Relaxed structures from a DFT study of a free-standing (111) film of 5 cation layers cut from polar orthorhombic (Pca21) HfO2; polar axis c, with 4 × (O replaced by NH) on each face per 45 Å² cell

They can include metastable forms, forms that only their symmetry keeps from distorting, and reference structures, such as a clean host or a free molecule. Many lattices were held, and may come from another functional. Learned potentials proposed many of the starting structures, and made any amorphous part.

A film (8 H, 20 Hf, 8 N and 32 O atoms), relaxed in r2SCAN+rVV10:
68
Lattice="7.1084 0 0 3.5377 6.319 0 0 0 30" pbc="T T F"
H 0.533 0.316 7.009
H 8.592 5.647 7.039
H 3.544 2.562 7.156
H 5.453 5.84 7.292
N 4.643 6.252 7.759
N 8.687 5.675 8.055
N 3.488 2.612 8.177
N 6.926 2.524 8.651
Hf 3.389 4.764 9.033
Hf 5.197 1.408 9.119
Hf 1.714 1.693 9.11
Hf 7.195 4.511 9.336
O 3.319 0.274 9.759
O 5.164 4.464 9.894
O 9.006 3.678 9.975
O 6.458 0.076 10.212
O 4.637 2.058 10.98
O 1.53 1.449 11.126
O 7.181 4.558 11.418
Hf 3.435 0.463 11.886
Hf 5.325 3.701 12.045
O 3.359 4.46 12.065
Hf 7.111 0.253 12.216
Hf 8.778 3.333 12.171
O 6.878 2.286 12.721
O 5.403 5.745 12.758
O 5.132 0.093 12.872
O 2.904 2.018 13.181
O 8.186 4.019 14.003
O 5.091 3.477 14.072
O 7.169 0.237 14.358
Hf 6.968 2.468 14.893
O 3.349 0.117 15.022
Hf 8.866 5.697 14.987
Hf 5.18 5.362 15.133
Hf 3.537 2.238 15.164
O 5.385 1.418 15.708
O 3.285 4.264 15.663
O 1.564 2.059 15.845
O 6.424 4.016 16.158
O 8.641 5.494 17.037
O 4.595 6.001 16.972
O 3.618 2.227 17.312
Hf 3.341 4.412 17.823
Hf 1.746 1.395 17.981
O 6.833 2.097 17.99
Hf 5.149 1.019 18.085
Hf 7.097 4.245 18.123
O 6.825 6.279 18.649
N 8.906 3.408 18.737
O 5.062 4.018 18.839
O 9.944 5.995 19.181
O 1.475 1.132 20.03
O 4.582 1.635 20.011
O 7.072 4.308 20.293
Hf 8.644 3.031 20.849
Hf 5.243 3.445 20.804
Hf 3.361 0.092 20.855
Hf 10.487 6.246 21.081
O 3.304 4.007 21.164
O 5.221 5.451 21.672
N 6.789 2.138 21.772
N 8.601 5.949 21.968
N 2.661 1.69 22.327
H 6.632 2.083 22.781
H 3.372 2.152 22.885
H 8.521 5.455 22.856
H 2.105 1.157 22.991

A film (8 H, 20 Hf, 8 N and 32 O atoms), relaxed in r2SCAN+rVV10:
68
Lattice="7.1084 0 0 3.5377 6.319 0 0 0 30.1" pbc="T T F"
H 0.53 0.328 7.014
H 8.59 5.655 7.043
H 3.542 2.574 7.161
H 5.45 5.852 7.295
N 4.64 6.263 7.763
N 8.686 5.685 8.059
N 3.487 2.624 8.182
N 6.924 2.536 8.657
Hf 3.388 4.774 9.037
Hf 5.195 1.418 9.122
Hf 1.712 1.704 9.115
Hf 7.194 4.522 9.344
O 3.318 0.285 9.763
O 5.162 4.477 9.899
O 9.004 3.689 9.982
O 6.457 0.087 10.215
O 4.635 2.068 10.983
O 1.53 1.458 11.131
O 7.178 4.569 11.425
Hf 3.433 0.477 11.892
Hf 5.324 3.707 12.047
O 3.358 4.472 12.071
Hf 7.107 0.265 12.217
Hf 8.777 3.343 12.18
O 6.879 2.294 12.724
O 5.401 5.755 12.772
O 5.131 0.104 12.87
O 2.904 2.03 13.189
O 8.177 4.032 14.007
O 5.091 3.48 14.067
O 7.162 0.252 14.363
Hf 6.964 2.471 14.902
O 3.348 0.126 15.027
Hf 8.862 5.704 14.986
Hf 5.181 5.367 15.102
Hf 3.523 2.247 15.188
O 5.377 1.423 15.731
O 3.307 4.282 15.663
O 1.561 2.083 15.836
O 6.399 4.027 16.155
O 8.643 5.457 17.016
O 4.607 6.002 16.969
O 3.598 2.258 17.349
Hf 3.384 4.452 17.819
Hf 1.746 1.342 18.036
O 6.856 2.125 17.978
Hf 5.167 1.023 18.076
Hf 7.088 4.259 18.1
O 6.87 6.264 18.622
O 8.903 3.425 18.673
O 5.099 4.077 18.82
O 9.932 5.976 19.12
O 4.63 1.659 19.96
N 1.494 1.117 20.058
O 7.123 4.274 20.262
Hf 5.271 3.44 20.796
Hf 3.388 0.095 20.863
Hf 8.638 2.919 20.945
O 3.292 4.01 20.978
Hf 10.499 6.269 21.068
O 8.639 6.014 21.806
N 6.77 2.147 21.862
N 5.261 5.421 21.895
N 2.788 1.757 22.396
H 6.558 2.08 22.86
H 3.496 2.266 22.917
H 5.291 5.222 22.897
H 2.298 1.195 23.086

A film (8 H, 20 Hf, 8 N and 32 O atoms), relaxed in r2SCAN+rVV10:
68
Lattice="7.1084 0 0 3.5377 6.319 0 0 0 30" pbc="T T F"
H 0.466 0.353 7.015
H 8.555 5.724 7.028
H 3.552 2.431 7.118
H 5.403 5.909 7.252
N 4.607 6.31 7.752
N 8.657 5.681 8.043
N 3.547 2.536 8.135
O 6.893 2.482 8.658
Hf 5.153 1.364 9.144
Hf 3.349 4.717 9.054
Hf 1.766 1.686 9.153
Hf 7.208 4.519 9.344
O 3.342 0.269 9.774
O 5.173 4.366 9.848
N 8.956 3.63 9.929
O 6.501 0.106 10.184
O 4.639 2.025 10.989
O 1.544 1.378 11.145
O 7.143 4.589 11.434
Hf 3.429 0.449 11.939
O 3.361 4.464 12.047
Hf 8.765 3.321 12.112
Hf 5.313 3.695 12.052
Hf 7.112 0.24 12.223
O 6.879 2.287 12.689
O 5.392 5.729 12.797
O 5.143 0.097 12.878
O 2.901 2.032 13.175
O 8.178 4.029 13.981
O 5.091 3.463 14.07
O 7.169 0.246 14.359
Hf 6.978 2.473 14.878
O 3.35 0.123 15.007
Hf 8.866 5.691 14.982
Hf 5.183 5.359 15.129
Hf 3.542 2.241 15.162
O 5.39 1.42 15.707
O 3.29 4.269 15.656
O 1.566 2.068 15.842
O 6.431 4.019 16.149
O 8.643 5.494 17.031
O 4.6 6.005 16.965
O 3.621 2.231 17.308
Hf 3.345 4.417 17.819
Hf 1.748 1.399 17.977
O 6.836 2.103 17.989
Hf 5.153 1.023 18.075
Hf 7.101 4.247 18.117
O 6.829 6.283 18.642
N 8.91 3.413 18.732
O 5.066 4.023 18.832
O 9.949 5.999 19.174
O 1.48 1.137 20.025
O 4.587 1.639 20.003
O 7.076 4.312 20.287
Hf 3.366 0.096 20.847
Hf 8.649 3.036 20.844
Hf 5.247 3.448 20.797
Hf 10.491 6.25 21.074
O 3.31 4.01 21.156
O 5.225 5.456 21.665
N 6.794 2.142 21.766
N 8.606 5.951 21.96
N 2.667 1.694 22.321
H 6.636 2.088 22.775
H 3.378 2.157 22.879
H 8.524 5.463 22.852
H 2.112 1.161 22.985
